Relaxed structures from a DFT study of B on Ga's site next to F on N's site in GaN (P63mc)

They can include metastable forms, forms that only their symmetry keeps from distorting, and reference structures, such as a clean host or a free molecule. Many lattices were held, and may come from another functional. Learned potentials proposed many of the starting structures, and made any amorphous part.

A supercell with the defect (1 B, 1 F, 35 Ga and 35 N atoms, charge +2), relaxed in HSE06:
72
Lattice="-7.9599 2.7574 5.1846 7.9599 -2.7574 5.1846 4.7759 8.2721 5.1846" pbc="T T T"
N -0.038 1.813 1.986
Ga 1.582 0.927 2.574
Ga -1.608 0.862 2.651
N 6.382 -1.841 4.507
N 1.576 0.903 4.532
N -3.173 3.653 4.547
N 3.181 3.673 4.548
N 4.783 0.918 4.559
N -0.004 3.602 4.563
N -1.664 0.645 4.678
Ga 4.781 4.592 5.127
Ga 3.169 7.358 5.145
Ga 4.82 -0.923 5.193
Ga -3.228 1.835 5.206
Ga -0.035 1.753 5.22
Ga 3.194 1.848 5.188
Ga 6.381 1.841 5.194
Ga -1.57 4.544 5.196
Ga 1.583 4.585 5.194
N 3.182 1.833 7.14
N 6.369 1.83 7.145
N -3.204 1.856 7.142
N -4.782 4.601 7.137
N -1.594 4.601 7.146
N 4.782 4.581 7.114
N 7.94 4.604 7.142
N 3.201 7.341 7.119
N 6.373 7.356 7.117
N 4.787 -0.944 7.16
N -0.004 1.848 7.152
N 1.597 4.634 7.172
N 0.03 7.347 7.159
Ga 4.794 6.419 7.534
Ga -1.605 0.943 7.735
Ga 9.53 3.676 7.736
Ga 1.584 0.944 7.787
Ga 4.781 0.909 7.774
Ga 7.951 0.902 7.788
Ga -3.187 3.689 7.788
Ga 0.006 3.696 7.793
Ga 3.178 3.676 7.758
Ga 6.374 3.659 7.769
Ga -4.794 6.429 7.786
Ga -1.566 6.434 7.781
Ga 7.963 6.435 7.777
Ga 1.638 6.47 7.836
Ga -0.001 9.184 7.781
F 4.988 6.306 9.642
N -3.212 9.204 9.647
N 1.585 0.939 9.732
N 6.401 3.646 9.73
N 3.192 3.694 9.718
N 9.558 3.667 9.693
N -1.56 6.439 9.726
N 7.988 6.417 9.734
N -0.025 9.205 9.723
N 0.045 3.728 9.75
N 1.796 6.628 9.862
Ga -1.613 10.127 10.314
Ga 3.18 1.821 10.37
Ga -0.003 1.862 10.379
Ga 4.802 4.374 10.423
Ga 7.987 4.576 10.382
Ga 1.642 4.662 10.405
Ga -0.014 7.392 10.389
Ga 6.561 7.44 10.421
B 2.745 7.604 10.548
N 3.088 7.408 12.027
N 1.586 4.593 12.337
N 4.773 4.605 12.307
N 6.349 7.359 12.304
Ga 4.721 6.464 12.847

A supercell with the defect (1 B, 1 F, 35 Ga and 35 N atoms, charge +2), relaxed in PBEsol:
72
Lattice="-7.9599 2.7574 5.1846 7.9599 -2.7574 5.1846 4.7759 8.2721 5.1846" pbc="T T T"
N -0.04 1.814 1.985
Ga 1.582 0.928 2.574
Ga -1.609 0.864 2.655
N 6.383 -1.841 4.507
N 1.574 0.906 4.53
N -3.173 3.655 4.545
N 3.181 3.673 4.548
N 4.782 0.917 4.558
N -0.003 3.604 4.562
N -1.663 0.646 4.675
Ga 4.781 4.593 5.128
Ga 3.17 7.357 5.148
Ga 4.82 -0.923 5.195
Ga -3.226 1.835 5.205
Ga -0.039 1.754 5.219
Ga 3.193 1.846 5.188
Ga 6.38 1.84 5.195
Ga -1.57 4.545 5.197
Ga 1.582 4.585 5.196
N 3.182 1.833 7.139
N 6.369 1.83 7.144
N -3.202 1.855 7.141
N -4.782 4.6 7.136
N -1.595 4.601 7.145
N 4.782 4.579 7.114
N 7.943 4.603 7.141
N 3.2 7.342 7.12
N 6.376 7.356 7.117
N 4.786 -0.943 7.159
N -0.004 1.849 7.151
N 1.595 4.635 7.171
N 0.03 7.346 7.158
Ga 4.794 6.42 7.539
Ga -1.603 0.941 7.737
Ga 9.534 3.676 7.739
Ga 1.585 0.945 7.788
Ga 4.781 0.909 7.774
Ga 7.952 0.903 7.789
Ga -3.186 3.688 7.789
Ga 0.005 3.696 7.794
Ga 3.178 3.676 7.758
Ga 6.375 3.659 7.769
Ga -4.793 6.43 7.787
Ga -1.567 6.435 7.781
Ga 7.964 6.434 7.776
Ga 1.637 6.47 7.84
Ga -0.002 9.184 7.781
F 4.975 6.313 9.647
N -3.211 9.204 9.645
N 1.585 0.939 9.732
N 6.403 3.646 9.728
N 0.045 3.727 9.749
N 3.19 3.694 9.715
N 9.559 3.666 9.693
N -1.559 6.437 9.725
N 7.989 6.415 9.731
N -0.023 9.204 9.722
N 1.799 6.624 9.858
Ga -1.613 10.126 10.315
Ga 3.181 1.821 10.371
Ga -0.003 1.862 10.381
Ga 4.802 4.375 10.422
Ga 7.988 4.576 10.384
Ga 1.64 4.663 10.403
Ga -0.011 7.389 10.388
Ga 6.56 7.44 10.419
B 2.75 7.601 10.545
N 3.089 7.408 12.027
N 1.586 4.592 12.336
N 4.772 4.605 12.308
N 6.349 7.36 12.305
Ga 4.718 6.466 12.847

A supercell with the defect (1 B, 1 F, 35 Ga and 35 N atoms, charge +2), relaxed in RPBE:
72
Lattice="-7.9599 2.7574 5.1846 7.9599 -2.7574 5.1846 4.7759 8.2721 5.1846" pbc="T T T"
N -0.042 1.814 1.985
Ga 1.582 0.929 2.571
Ga -1.609 0.864 2.658
N 6.383 -1.843 4.505
N 1.572 0.908 4.527
N -3.171 3.653 4.544
N 3.182 3.674 4.55
N 4.781 0.916 4.558
N -0.003 3.602 4.562
N -1.655 0.636 4.675
Ga 4.784 4.595 5.129
Ga 3.171 7.357 5.15
Ga 4.818 -0.925 5.194
Ga -3.22 1.832 5.203
Ga -0.041 1.752 5.218
Ga 3.192 1.845 5.187
Ga 6.38 1.839 5.194
Ga -1.57 4.547 5.196
Ga 1.582 4.585 5.197
N 3.182 1.831 7.138
N 6.369 1.831 7.144
N -3.2 1.854 7.14
N -4.781 4.601 7.136
N -1.596 4.602 7.145
N 4.783 4.579 7.117
N 7.946 4.602 7.14
N 3.198 7.343 7.119
N 6.376 7.356 7.12
N 4.787 -0.945 7.159
N -0.004 1.85 7.151
N 1.595 4.636 7.171
N 0.032 7.345 7.16
Ga 4.791 6.422 7.546
Ga -1.602 0.936 7.736
Ga 9.539 3.676 7.738
Ga 1.584 0.944 7.789
Ga 4.781 0.909 7.772
Ga 7.952 0.904 7.789
Ga -3.186 3.687 7.788
Ga 0.004 3.696 7.794
Ga 3.177 3.675 7.755
Ga 6.377 3.66 7.768
Ga -4.792 6.43 7.788
Ga -1.567 6.436 7.781
Ga 7.965 6.433 7.775
Ga 1.638 6.468 7.843
Ga -0.004 9.185 7.78
N -3.211 9.204 9.643
N 1.584 0.939 9.734
N 0.046 3.728 9.75
N 3.188 3.693 9.713
N 6.403 3.651 9.727
N 9.56 3.666 9.692
F 4.934 6.337 9.661
N -1.556 6.437 9.726
N 7.984 6.414 9.731
N -0.021 9.203 9.722
N 1.812 6.622 9.858
Ga -1.613 10.124 10.317
Ga 3.182 1.821 10.369
Ga -0.005 1.864 10.381
Ga 4.799 4.379 10.422
Ga 7.989 4.575 10.386
Ga 1.642 4.666 10.402
Ga -0.004 7.386 10.385
Ga 6.554 7.442 10.419
B 2.759 7.596 10.542
N 3.098 7.404 12.019
N 1.587 4.592 12.336
N 4.773 4.607 12.31
N 6.346 7.36 12.307
Ga 4.714 6.469 12.846

A supercell with the defect (1 B, 1 F, 35 Ga and 35 N atoms, charge +2), relaxed in r2SCAN:
72
Lattice="-7.9599 2.7574 5.1846 7.9599 -2.7574 5.1846 4.7759 8.2721 5.1846" pbc="T T T"
N -0.038 1.815 1.984
Ga 1.582 0.927 2.574
Ga -1.608 0.863 2.653
N 6.382 -1.843 4.508
N 1.574 0.905 4.53
N -3.173 3.653 4.545
N 3.182 3.673 4.548
N 4.782 0.916 4.558
N -0.005 3.603 4.563
N -1.658 0.642 4.675
Ga 4.781 4.595 5.129
Ga 4.82 -0.923 5.194
Ga -3.224 1.834 5.204
Ga -0.038 1.754 5.219
Ga 3.193 1.847 5.187
Ga 6.381 1.841 5.194
Ga -1.57 4.548 5.197
Ga 1.582 4.585 5.196
Ga 3.171 7.358 5.15
N 3.182 1.832 7.139
N 6.369 1.831 7.144
N -3.201 1.854 7.142
N -4.781 4.601 7.135
N -1.595 4.602 7.145
N 4.783 4.58 7.115
N 7.944 4.603 7.141
N 3.201 7.341 7.122
N 6.375 7.356 7.118
N 4.787 -0.944 7.16
N -0.005 1.849 7.151
N 1.596 4.634 7.17
N 0.031 7.347 7.159
Ga 4.793 6.419 7.547
Ga -1.604 0.938 7.738
Ga 9.535 3.676 7.739
Ga 1.583 0.943 7.787
Ga 4.781 0.908 7.773
Ga 7.951 0.903 7.789
Ga -3.187 3.687 7.788
Ga 0.005 3.695 7.793
Ga 3.178 3.675 7.757
Ga 6.376 3.659 7.769
Ga -4.793 6.429 7.786
Ga -1.568 6.435 7.78
Ga 7.963 6.433 7.776
Ga 1.637 6.468 7.839
Ga -0.004 9.184 7.781
F 4.976 6.313 9.644
N -3.213 9.204 9.645
N 1.584 0.938 9.732
N 6.401 3.649 9.728
N 0.046 3.728 9.75
N 3.191 3.694 9.716
N 9.559 3.666 9.694
N -1.561 6.438 9.726
N 7.987 6.415 9.732
N -0.024 9.204 9.723
N 1.8 6.626 9.86
Ga -1.614 10.126 10.317
Ga 3.181 1.821 10.369
Ga -0.003 1.863 10.379
Ga 4.802 4.382 10.42
Ga 7.989 4.576 10.384
Ga 1.642 4.665 10.404
Ga -0.011 7.389 10.387
Ga 6.554 7.439 10.417
B 2.751 7.602 10.543
N 3.092 7.407 12.024
N 1.586 4.593 12.337
N 4.773 4.607 12.307
N 6.348 7.36 12.304
Ga 4.716 6.467 12.846
